Relaxed structures from a DFT study of these cases:
- bis(ethylcyclopentadienyl)ruthenium adsorbed on a full inhibitor layer of methanesulfonic acid (bound by MeSO3H → CH3SO3* + ½ H2; 5.7 per nm²) on bare Ru(0001)
- the reaction Ru(EtCp)2 → C14H17Ru* + H* (by C-H scission; Ru(EtCp)2 = bis(ethylcyclopentadienyl)ruthenium) at a full inhibitor layer of methanesulfonic acid (bound by MeSO3H → CH3SO3* + ½ H2; 5.7 per nm²) on bare Ru(0001)
- the reaction [CH3O3S]* + Ru(EtCp)2 → EtCp* + [CH3O3S]Ru(EtCp)* (Ru(EtCp)2 = bis(ethylcyclopentadienyl)ruthenium) at a full inhibitor layer of methanesulfonic acid (bound by MeSO3H → CH3SO3* + ½ H2; 5.7 per nm²) on bare Ru(0001)
- bis(ethylcyclopentadienyl)ruthenium adsorbed on a full inhibitor layer of methanesulfonic acid (bound by MeSO3H → CH3SO3* + ½ H2; 5.7 per nm²), less one molecule per cell, on bare Ru(0001)
- the reaction Ru(EtCp)2 → C14H17Ru* + H* (by C-H scission; Ru(EtCp)2 = bis(ethylcyclopentadienyl)ruthenium) at a full inhibitor layer of methanesulfonic acid (bound by MeSO3H → CH3SO3* + ½ H2; 5.7 per nm²), less one molecule per cell, on bare Ru(0001)
- the reaction [CH3O3S]* + Ru(EtCp)2 → EtCp* + [CH3O3S]Ru(EtCp)* (Ru(EtCp)2 = bis(ethylcyclopentadienyl)ruthenium) at a full inhibitor layer of methanesulfonic acid (bound by MeSO3H → CH3SO3* + ½ H2; 5.7 per nm²), less one molecule per cell, on bare Ru(0001)

They can include metastable forms and reference structures, such as a clean host or a free molecule. Learned potentials proposed many of the starting structures, and made any amorphous part.

A slab (C9H27O27Ru100S9), relaxed in r2SCAN+rVV10 with the first 50 atoms held:
172
Lattice="13.485 0 0 -6.7425 11.6784 0 0 0 25" pbc="T T F"
Ru 0 1.557 6
Ru 2.697 1.557 6
Ru 5.394 1.557 6
Ru 8.091 1.557 6
Ru 10.788 1.557 6
Ru -1.349 3.893 6
Ru 1.348 3.893 6
Ru 4.045 3.893 6
Ru 6.742 3.893 6
Ru 9.439 3.893 6
Ru -2.697 6.229 6
Ru 0 6.229 6
Ru 2.697 6.229 6
Ru 5.394 6.229 6
Ru 8.091 6.229 6
Ru -4.046 8.564 6
Ru -1.349 8.564 6
Ru 1.348 8.564 6
Ru 4.045 8.564 6
Ru 6.742 8.564 6
Ru -5.394 10.9 6
Ru -2.697 10.9 6
Ru 0 10.9 6
Ru 2.697 10.9 6
Ru 5.394 10.9 6
Ru 1.348 0.779 8.126
Ru 4.045 0.779 8.126
Ru 6.742 0.779 8.126
Ru 9.439 0.779 8.126
Ru 12.136 0.779 8.126
Ru 0 3.114 8.126
Ru 2.697 3.114 8.126
Ru 5.394 3.114 8.126
Ru 8.091 3.114 8.126
Ru 10.788 3.114 8.126
Ru -1.349 5.45 8.126
Ru 1.348 5.45 8.126
Ru 4.045 5.45 8.126
Ru 6.742 5.45 8.126
Ru 9.439 5.45 8.126
Ru -2.697 7.786 8.126
Ru 0 7.786 8.126
Ru 2.697 7.786 8.126
Ru 5.394 7.786 8.126
Ru 8.091 7.786 8.126
Ru -4.046 10.121 8.126
Ru -1.349 10.121 8.126
Ru 1.348 10.121 8.126
Ru 4.045 10.121 8.126
Ru 6.742 10.121 8.126
Ru 1.345 3.899 10.236
Ru 4.058 3.898 10.24
Ru 4.052 8.558 10.242
Ru 5.399 10.903 10.244
Ru 5.406 1.546 10.284
Ru 0.003 1.557 10.256
Ru 2.702 1.553 10.251
Ru 8.077 1.554 10.285
Ru 10.782 1.555 10.261
Ru -1.356 3.9 10.255
Ru 6.746 3.891 10.264
Ru 9.427 3.888 10.251
Ru -2.701 6.228 10.262
Ru -0.005 6.229 10.26
Ru 2.704 6.223 10.257
Ru 5.4 6.231 10.254
Ru 8.089 6.224 10.262
Ru -4.044 8.562 10.262
Ru -1.352 8.574 10.264
Ru 1.352 8.565 10.255
Ru 6.744 8.563 10.254
Ru -5.391 10.905 10.258
Ru -2.684 10.905 10.271
Ru -0.001 10.902 10.279
Ru 2.698 10.904 10.252
Ru 2.692 3.145 12.24
Ru 1.353 0.788 12.293
Ru 4.045 0.803 12.307
Ru 9.434 0.788 12.303
Ru 12.147 0.78 12.283
Ru -0.009 3.132 12.272
Ru 5.422 3.1 12.275
Ru 8.069 3.103 12.288
Ru 10.766 3.108 12.287
Ru 1.348 5.445 12.28
Ru 4.079 5.44 12.295
Ru 6.739 5.439 12.316
Ru 9.418 5.43 12.292
Ru -1.353 5.45 12.299
Ru -2.697 7.789 12.294
Ru 0.006 7.793 12.283
Ru 2.727 7.771 12.286
Ru 5.398 7.788 12.259
Ru 8.072 7.779 12.296
Ru -4.042 10.122 12.283
Ru -1.345 10.121 12.332
Ru 1.382 10.112 12.28
Ru 4.085 10.104 12.263
Ru 6.738 10.126 12.285
Ru 6.725 0.773 12.398
O 2.575 3.172 14.33
O 9.502 0.595 14.449
O 12.2 0.942 14.424
O 10.864 3 14.425
O -0.174 3.123 14.411
O 6.646 5.226 14.443
O 4.203 5.324 14.396
O 9.514 5.503 14.434
O 1.332 5.565 14.426
O 0.188 7.733 14.416
O -4.182 10.036 14.403
O -1.359 10.023 14.427
O 1.682 10.101 14.358
O 6.844 10.08 14.439
O 4.1 10.192 14.38
O 1.487 0.954 14.467
O 3.913 1.162 14.462
O -1.513 5.52 14.493
O -2.73 7.633 14.451
O 2.645 7.631 14.458
O 8.013 7.944 14.467
O 6.531 0.453 14.736
S 1.379 6.978 14.848
S 2.856 10.851 14.846
S 2.635 1.795 14.852
S -1.359 2.353 14.853
S -2.755 6.22 14.866
S 8.066 9.371 14.871
H 5.431 7.71 15.21
S 5.409 5.338 15.267
S -0.75 10.939 15.437
C 5.444 6.949 15.992
H -3.021 11.241 16.072
O 5.338 4.37 16.324
O 0.156 10.277 16.349
C 2.541 2.044 16.586
C -1.341 2.367 16.595
C -2.839 6.23 16.62
C 1.322 6.989 16.601
H 6.351 7.017 16.586
H 4.569 7.056 16.628
C -5.346 9.441 16.604
C 2.951 10.812 16.583
C -2.066 11.369 16.562
H 1.686 2.705 16.717
H 4.84 0.712 16.891
H 3.457 2.551 16.89
H -1.174 3.397 16.907
H 0.464 6.388 16.896
H -3.803 6.654 16.893
H 1.197 8.026 16.911
H -4.415 8.966 16.908
H 2.96 9.77 16.894
H -5.387 10.491 16.906
H 3.893 11.278 16.872
H -0.548 1.704 16.951
H 11.19 1.993 16.961
H -2.775 5.201 16.968
H 2.241 6.547 16.979
H -2.021 6.841 16.999
H 7.255 8.972 17.035
H 2.093 11.335 16.99
H 2.362 1.112 17.115
H -1.956 10.683 17.398
O 0.402 0.19 18.165
O 5.729 9.874 18.328
O 11.541 0.404 18.802
S 5.982 11.23 18.814
C 6.442 11.056 20.525
H 7.33 10.431 20.587
H -0.098 0.367 20.932
H 5.613 10.591 21.055

A slab (C22H42O24Ru101S8), relaxed in r2SCAN+rVV10 with the first 50 atoms held:
197
Lattice="13.485 0 0 -6.7425 11.6784 0 0 0 30" pbc="T T F"
Ru 0 1.557 6
Ru 2.697 1.557 6
Ru 5.394 1.557 6
Ru 8.091 1.557 6
Ru 10.788 1.557 6
Ru -1.349 3.893 6
Ru 1.348 3.893 6
Ru 4.045 3.893 6
Ru 6.742 3.893 6
Ru 9.439 3.893 6
Ru -2.697 6.229 6
Ru 0 6.229 6
Ru 2.697 6.229 6
Ru 5.394 6.229 6
Ru 8.091 6.229 6
Ru -4.046 8.564 6
Ru -1.349 8.564 6
Ru 1.348 8.564 6
Ru 4.045 8.564 6
Ru 6.742 8.564 6
Ru -5.394 10.9 6
Ru -2.697 10.9 6
Ru 0 10.9 6
Ru 2.697 10.9 6
Ru 5.394 10.9 6
Ru 1.348 0.779 8.126
Ru 4.045 0.779 8.126
Ru 6.742 0.779 8.126
Ru 9.439 0.779 8.126
Ru 12.136 0.779 8.126
Ru 0 3.114 8.126
Ru 2.697 3.114 8.126
Ru 5.394 3.114 8.126
Ru 8.091 3.114 8.126
Ru 10.788 3.114 8.126
Ru -1.349 5.45 8.126
Ru 1.348 5.45 8.126
Ru 4.045 5.45 8.126
Ru 6.742 5.45 8.126
Ru 9.439 5.45 8.126
Ru -2.697 7.786 8.126
Ru 0 7.786 8.126
Ru 2.697 7.786 8.126
Ru 5.394 7.786 8.126
Ru 8.091 7.786 8.126
Ru -4.046 10.121 8.126
Ru -1.349 10.121 8.126
Ru 1.348 10.121 8.126
Ru 4.045 10.121 8.126
Ru 6.742 10.121 8.126
Ru 5.394 10.9 10.249
Ru 0.005 1.555 10.262
Ru 2.701 1.553 10.26
Ru 5.395 1.555 10.266
Ru 8.094 1.551 10.261
Ru 10.785 1.554 10.262
Ru -1.347 3.895 10.262
Ru 1.351 3.891 10.254
Ru 4.046 3.891 10.259
Ru 6.744 3.894 10.259
Ru 9.443 3.894 10.25
Ru -2.693 6.233 10.259
Ru -0.003 6.228 10.261
Ru 2.699 6.226 10.261
Ru 5.395 6.228 10.257
Ru 8.092 6.229 10.257
Ru -4.041 8.563 10.269
Ru -1.352 8.57 10.258
Ru 1.348 8.566 10.266
Ru 4.045 8.562 10.256
Ru 6.743 8.562 10.259
Ru -5.389 10.903 10.26
Ru -2.689 10.898 10.257
Ru -0.004 10.893 10.258
Ru 2.692 10.9 10.259
Ru 1.353 0.777 12.298
Ru 4.065 0.758 12.302
Ru 6.734 0.759 12.3
Ru 9.441 0.776 12.3
Ru 12.146 0.771 12.283
Ru 0.004 3.121 12.287
Ru 2.702 3.121 12.286
Ru 5.398 3.116 12.291
Ru 8.105 3.115 12.274
Ru 10.782 3.109 12.286
Ru -1.346 5.448 12.297
Ru 1.347 5.439 12.282
Ru 4.046 5.439 12.29
Ru 9.433 5.447 12.278
Ru 6.754 5.452 12.289
Ru -2.686 7.806 12.309
Ru -0.01 7.803 12.297
Ru 2.7 7.783 12.289
Ru 5.388 7.792 12.288
Ru 8.09 7.784 12.293
Ru -4.022 10.119 12.301
Ru -1.347 10.12 12.273
Ru 1.325 10.117 12.306
Ru 4.053 10.114 12.276
Ru 6.738 10.127 12.274
O 8.027 3.043 14.423
O 9.516 5.514 14.432
O 1.321 5.561 14.446
O 3.944 10.141 14.426
O 6.847 10.096 14.417
O 9.483 0.605 14.53
O 3.938 0.838 14.498
O 1.487 0.881 14.511
O 6.754 0.928 14.512
O 12.201 0.908 14.465
O 2.736 2.996 14.454
O 10.884 2.987 14.471
O -0.143 3.087 14.472
O 5.566 3.066 14.5
O -1.507 5.491 14.511
O 4.196 5.469 14.479
O 6.655 5.572 14.479
O -2.696 7.628 14.536
O 5.336 7.649 14.477
O 0.121 7.72 14.492
O 2.57 7.678 14.496
O 8.052 7.954 14.508
O -4.168 10.046 14.506
O 1.472 10.192 14.522
S 2.727 1.585 14.871
S -1.343 2.327 14.851
S 6.802 2.356 14.859
S -2.744 6.198 14.873
S 5.396 6.23 14.858
S 1.334 6.972 14.862
S 8.055 9.381 14.861
S 2.738 10.855 14.874
H -1.149 8.711 16.388
C 2.748 1.652 16.634
C 12.141 2.319 16.619
C 6.908 2.426 16.618
C -2.852 6.102 16.633
C 5.397 6.233 16.627
C 1.314 6.913 16.622
C 7.936 9.457 16.618
C 2.855 10.754 16.631
H -0.227 11.183 16.587
H -0.551 1.651 16.95
H 7.815 1.899 16.909
H 3.619 2.238 16.924
H 6.976 3.476 16.899
H -2.91 5.046 16.891
H 0.438 6.338 16.918
H -3.77 6.61 16.925
H 7.002 8.976 16.902
H 2.914 9.694 16.873
H -5.567 10.511 16.894
H 3.77 11.262 16.929
H 2.828 0.636 17.017
H 6.026 1.951 17.04
H 11.167 1.962 16.951
H 1.835 2.146 16.96
H -1.164 3.337 16.959
H 5.225 5.212 16.963
H 2.224 6.413 16.951
H 6.367 6.596 16.96
H 4.598 6.893 16.961
H 1.241 7.931 17.005
H -4.683 8.964 17.05
H -1.982 6.578 17.081
C -1.45 9.419 17.148
H 1.974 11.198 17.089
C -0.951 10.746 17.259
C -2.457 9.246 18.145
H -3.012 8.341 18.337
C -1.651 11.392 18.325
H 5.229 0.729 18.67
C -2.602 10.471 18.876
H 7.854 0.851 19.035
H 2.345 9.639 19.161
Ru -0.605 9.695 19.179
H 1.064 7.268 19.283
H 9.491 0.348 19.46
H -4.47 11.282 19.471
C 8.583 0.816 19.846
C 0.81 8.158 19.837
C 1.487 9.415 19.775
C -3.61 10.781 19.938
H -4.621 8.862 20.039
H 8.835 1.838 20.136
H -3.179 11.508 20.632
C -4.102 9.558 20.701
C 0.852 10.318 20.689
C -0.248 8.274 20.789
C 8.014 0.037 21.024
H -0.94 7.493 21.065
H -3.263 9.025 21.153
C -0.218 9.601 21.313
H 7.15 0.567 21.435
H -4.798 9.843 21.491
H 2.017 11.676 21.828
H -0.889 10.009 22.057

A slab (C22H42O24Ru101S8), relaxed in r2SCAN+rVV10 with the first 50 atoms held:
197
Lattice="13.485 0 0 -6.7425 11.6784 0 0 0 30" pbc="T T F"
Ru 0 1.557 6
Ru 2.697 1.557 6
Ru 5.394 1.557 6
Ru 8.091 1.557 6
Ru 10.788 1.557 6
Ru -1.349 3.893 6
Ru 1.348 3.893 6
Ru 4.045 3.893 6
Ru 6.742 3.893 6
Ru 9.439 3.893 6
Ru -2.697 6.229 6
Ru 0 6.229 6
Ru 2.697 6.229 6
Ru 5.394 6.229 6
Ru 8.091 6.229 6
Ru -4.046 8.564 6
Ru -1.349 8.564 6
Ru 1.348 8.564 6
Ru 4.045 8.564 6
Ru 6.742 8.564 6
Ru -5.394 10.9 6
Ru -2.697 10.9 6
Ru 0 10.9 6
Ru 2.697 10.9 6
Ru 5.394 10.9 6
Ru 1.348 0.779 8.126
Ru 4.045 0.779 8.126
Ru 6.742 0.779 8.126
Ru 9.439 0.779 8.126
Ru 12.136 0.779 8.126
Ru 0 3.114 8.126
Ru 2.697 3.114 8.126
Ru 5.394 3.114 8.126
Ru 8.091 3.114 8.126
Ru 10.788 3.114 8.126
Ru -1.349 5.45 8.126
Ru 1.348 5.45 8.126
Ru 4.045 5.45 8.126
Ru 6.742 5.45 8.126
Ru 9.439 5.45 8.126
Ru -2.697 7.786 8.126
Ru 0 7.786 8.126
Ru 2.697 7.786 8.126
Ru 5.394 7.786 8.126
Ru 8.091 7.786 8.126
Ru -4.046 10.121 8.126
Ru -1.349 10.121 8.126
Ru 1.348 10.121 8.126
Ru 4.045 10.121 8.126
Ru 6.742 10.121 8.126
Ru 5.394 10.899 10.25
Ru 0.006 1.555 10.261
Ru 2.701 1.553 10.259
Ru 5.395 1.554 10.265
Ru 8.094 1.551 10.26
Ru 10.785 1.554 10.261
Ru -1.347 3.896 10.261
Ru 1.351 3.891 10.254
Ru 4.046 3.891 10.259
Ru 6.744 3.894 10.258
Ru 9.443 3.894 10.25
Ru -2.693 6.233 10.259
Ru -0.003 6.228 10.261
Ru 2.699 6.226 10.261
Ru 5.395 6.228 10.257
Ru 8.092 6.229 10.257
Ru -4.041 8.563 10.268
Ru -1.352 8.571 10.257
Ru 1.348 8.566 10.266
Ru 4.046 8.563 10.255
Ru 6.743 8.562 10.259
Ru -5.389 10.904 10.26
Ru -2.688 10.898 10.256
Ru -0.004 10.893 10.257
Ru 2.692 10.9 10.258
Ru 1.353 0.777 12.298
Ru 4.065 0.757 12.302
Ru 6.734 0.759 12.3
Ru 9.441 0.776 12.299
Ru 12.147 0.771 12.284
Ru 0.004 3.121 12.287
Ru 2.703 3.122 12.286
Ru 5.398 3.116 12.29
Ru 8.105 3.115 12.274
Ru 10.782 3.109 12.286
Ru -1.346 5.448 12.297
Ru 1.347 5.439 12.282
Ru 4.046 5.439 12.291
Ru 9.433 5.447 12.279
Ru 6.755 5.453 12.289
Ru -2.685 7.806 12.309
Ru -0.01 7.804 12.298
Ru 2.7 7.783 12.289
Ru 5.388 7.792 12.288
Ru 8.091 7.784 12.293
Ru -4.021 10.119 12.299
Ru -1.347 10.12 12.273
Ru 1.325 10.117 12.306
Ru 4.053 10.114 12.277
Ru 6.739 10.127 12.276
O 8.026 3.044 14.424
O 9.518 5.516 14.433
O 1.323 5.562 14.446
O 3.943 10.143 14.427
O 6.851 10.095 14.423
O 9.481 0.608 14.524
O 3.938 0.838 14.499
O 1.487 0.881 14.509
O 6.753 0.929 14.513
O 12.201 0.909 14.467
O 2.735 2.997 14.454
O 10.884 2.987 14.471
O -0.142 3.088 14.472
O 5.564 3.067 14.495
O -1.505 5.491 14.508
O 4.198 5.47 14.479
O 6.656 5.573 14.479
O -2.693 7.63 14.533
O 0.122 7.72 14.495
O 2.572 7.679 14.495
O 5.337 7.65 14.476
O 8.057 7.953 14.506
O -4.162 10.046 14.5
O 1.471 10.193 14.519
S 2.726 1.585 14.87
S -1.342 2.327 14.851
S 6.799 2.358 14.858
S -2.741 6.2 14.871
S 5.397 6.231 14.858
S 1.336 6.972 14.863
S 8.062 9.381 14.86
S 2.736 10.858 14.871
H -1.116 8.704 16.427
C 2.744 1.652 16.632
C 12.14 2.321 16.618
C 6.9 2.431 16.617
C -2.844 6.107 16.631
C 5.398 6.235 16.625
C 1.322 6.911 16.623
C 7.961 9.454 16.619
C 2.847 10.765 16.627
H -0.257 11.2 16.593
H 7.808 1.909 16.911
H 11.179 1.933 16.95
H 3.619 2.229 16.925
H 6.962 3.481 16.896
H -2.907 5.052 16.891
H 0.445 6.339 16.923
H 2.231 6.407 16.946
H -3.756 6.621 16.926
H 7.037 8.962 16.915
H 2.908 9.707 16.876
H -5.55 10.507 16.895
H 3.759 11.278 16.927
H 2.812 0.635 17.014
H -0.53 1.681 16.95
H 6.019 1.952 17.035
H 1.835 2.154 16.955
H -1.199 3.345 16.957
H 5.259 5.21 16.962
H 6.356 6.629 16.958
H 4.579 6.87 16.959
H 1.256 7.929 17.007
H -4.646 8.971 17.038
H -1.967 6.577 17.071
H 1.962 11.21 17.078
C -1.43 9.411 17.182
C -0.966 10.752 17.275
C -2.425 9.222 18.189
C -1.673 11.39 18.34
H -2.954 8.305 18.394
H 5.182 0.734 18.673
C -2.595 10.45 18.909
H 7.834 0.92 19.008
H 2.375 9.761 19.15
Ru -0.574 9.729 19.201
H 1.168 7.354 19.304
H 9.481 0.462 19.443
H -4.495 11.18 19.504
C 8.562 0.914 19.821
C 1.532 9.515 19.776
C 0.894 8.239 19.855
C -3.603 10.742 19.974
H 8.789 1.946 20.094
H -4.498 8.772 20.157
H -3.202 11.516 20.636
C 0.883 10.406 20.691
C -0.156 8.331 20.818
C -4.02 9.524 20.788
C 8.008 0.139 21.008
H -0.821 7.532 21.11
H -3.149 9.061 21.255
C -0.159 9.663 21.333
H 7.131 0.654 21.41
H -4.73 9.798 21.569
H 8.752 0.129 21.816
H -0.83 10.055 22.083

A slab (C22H42O24Ru101S8), relaxed in r2SCAN+rVV10 with the first 50 atoms held:
197
Lattice="13.485 0 0 -6.7425 11.6784 0 0 0 30" pbc="T T F"
Ru 0 1.557 6
Ru 2.697 1.557 6
Ru 5.394 1.557 6
Ru 8.091 1.557 6
Ru 10.788 1.557 6
Ru -1.349 3.893 6
Ru 1.348 3.893 6
Ru 4.045 3.893 6
Ru 6.742 3.893 6
Ru 9.439 3.893 6
Ru -2.697 6.229 6
Ru 0 6.229 6
Ru 2.697 6.229 6
Ru 5.394 6.229 6
Ru 8.091 6.229 6
Ru -4.046 8.564 6
Ru -1.349 8.564 6
Ru 1.348 8.564 6
Ru 4.045 8.564 6
Ru 6.742 8.564 6
Ru -5.394 10.9 6
Ru -2.697 10.9 6
Ru 0 10.9 6
Ru 2.697 10.9 6
Ru 5.394 10.9 6
Ru 1.348 0.779 8.126
Ru 4.045 0.779 8.126
Ru 6.742 0.779 8.126
Ru 9.439 0.779 8.126
Ru 12.136 0.779 8.126
Ru 0 3.114 8.126
Ru 2.697 3.114 8.126
Ru 5.394 3.114 8.126
Ru 8.091 3.114 8.126
Ru 10.788 3.114 8.126
Ru -1.349 5.45 8.126
Ru 1.348 5.45 8.126
Ru 4.045 5.45 8.126
Ru 6.742 5.45 8.126
Ru 9.439 5.45 8.126
Ru -2.697 7.786 8.126
Ru 0 7.786 8.126
Ru 2.697 7.786 8.126
Ru 5.394 7.786 8.126
Ru 8.091 7.786 8.126
Ru -4.046 10.121 8.126
Ru -1.349 10.121 8.126
Ru 1.348 10.121 8.126
Ru 4.045 10.121 8.126
Ru 6.742 10.121 8.126
Ru 1.353 3.887 10.243
Ru 9.444 3.895 10.243
Ru -0.003 6.22 10.246
Ru 2.697 10.903 10.249
Ru 5.39 10.901 10.241
Ru 5.398 1.547 10.27
Ru 0.005 1.555 10.255
Ru 2.701 1.553 10.257
Ru 8.094 1.55 10.261
Ru 10.785 1.555 10.256
Ru -1.348 3.897 10.256
Ru 4.049 3.89 10.252
Ru 6.742 3.895 10.253
Ru -2.694 6.234 10.259
Ru 2.701 6.229 10.253
Ru 5.395 6.227 10.252
Ru 8.091 6.23 10.253
Ru -4.039 8.567 10.27
Ru -1.352 8.578 10.279
Ru 1.349 8.568 10.271
Ru 4.043 8.562 10.252
Ru 6.741 8.561 10.251
Ru -5.391 10.905 10.257
Ru -2.685 10.892 10.267
Ru -0.011 10.892 10.288
Ru 1.349 0.781 12.293
Ru 4.057 0.775 12.3
Ru 6.752 0.788 12.318
Ru 9.448 0.784 12.297
Ru 12.15 0.776 12.276
Ru 0.004 3.124 12.276
Ru 2.704 3.123 12.276
Ru 5.401 3.117 12.286
Ru 8.109 3.126 12.259
Ru 10.784 3.111 12.277
Ru -1.351 5.445 12.293
Ru 1.36 5.425 12.261
Ru 4.048 5.437 12.279
Ru 9.429 5.445 12.273
Ru 6.752 5.456 12.283
Ru 0.003 7.728 12.3
Ru -2.707 7.792 12.311
Ru 2.712 7.774 12.295
Ru 5.383 7.79 12.279
Ru 8.081 7.785 12.286
Ru -4.055 10.12 12.307
Ru 1.387 10.141 12.324
Ru 4.058 10.114 12.27
Ru 6.725 10.127 12.257
Ru -1.384 10.121 12.44
H -0.041 9.358 13.167
O 2.695 3.052 14.443
O 8.063 3.173 14.388
O 1.436 5.43 14.414
O 9.473 5.478 14.436
O 0.144 7.494 14.431
O 6.703 10.067 14.384
O 4.039 10.176 14.43
O 9.563 0.643 14.545
O 1.464 0.922 14.506
O 3.909 0.923 14.464
O 12.227 0.928 14.456
O 10.886 2.991 14.456
O -0.144 3.118 14.457
O 5.589 3.115 14.485
O -1.554 5.476 14.524
O 4.197 5.451 14.461
O 6.65 5.59 14.483
O -2.775 7.599 14.496
O 2.573 7.622 14.54
O 5.301 7.647 14.466
O 7.969 7.942 14.499
O -4.347 10.072 14.53
O 1.593 10.225 14.496
O 6.875 1.048 14.572
C -1.46 10.243 14.662
H -1.098 11.255 14.744
S -1.335 2.345 14.839
H -2.528 10.252 14.779
S 2.693 1.644 14.863
S 6.858 2.483 14.87
S -2.797 6.177 14.871
S 5.38 6.23 14.852
S 1.378 6.828 14.854
S 7.9 9.363 14.862
S 2.841 10.894 14.882
H -1.232 8.447 15.879
C -0.894 9.477 15.86
H 0.191 9.482 15.866
C 2.749 1.685 16.623
C -1.338 2.343 16.607
C 6.978 2.7 16.618
C -2.898 6.15 16.634
C 5.353 6.241 16.62
C 1.26 6.732 16.61
C 7.693 9.41 16.615
C 2.922 10.765 16.64
H 7.091 3.771 16.777
H 0.423 6.069 16.823
H 6.665 9.105 16.807
H -0.536 1.687 16.942
H 11.178 1.976 16.938
H 3.634 2.253 16.904
H -1.172 3.365 16.943
H -2.891 5.108 16.949
H 9.642 6.615 16.909
H 4.543 6.897 16.934
H 2.977 9.701 16.865
H -5.627 10.434 16.945
H 2.827 0.662 16.988
H 1.849 2.183 16.979
H 7.869 2.176 16.959
H 5.181 5.222 16.961
H 2.186 6.309 16.996
H 6.314 6.615 16.971
H 1.066 7.73 17.001
H 3.828 11.269 16.971
H 6.083 2.313 17.099
H -2.059 6.704 17.055
H 8.4 8.734 17.085
C -1.392 10.157 17.096
H 2.029 11.201 17.084
H 6.739 0.19 17.318
H -3.139 8.918 17.674
C -0.867 11.343 17.689
C -2.534 9.788 17.87
C 5.057 0.041 18.801
H 1.913 8.725 18.883
C -2.731 10.746 18.914
H -0.086 6.934 19.143
Ru -0.817 9.784 19.224
H 5.194 0.901 19.441
H -3.181 7.441 19.546
C 1.099 8.779 19.588
C 0.041 7.831 19.731
H -3.519 10.742 19.653
H -2.201 6.001 19.823
C -2.809 6.763 20.316
C 0.905 9.805 20.562
H 1.54 10.664 20.714
H 9.826 6.258 20.779
C -0.817 8.261 20.794
C -0.272 9.484 21.305
C -2.001 7.534 21.352
H -2.645 8.259 21.858
H -1.654 6.841 22.129
H -0.689 10.061 22.117
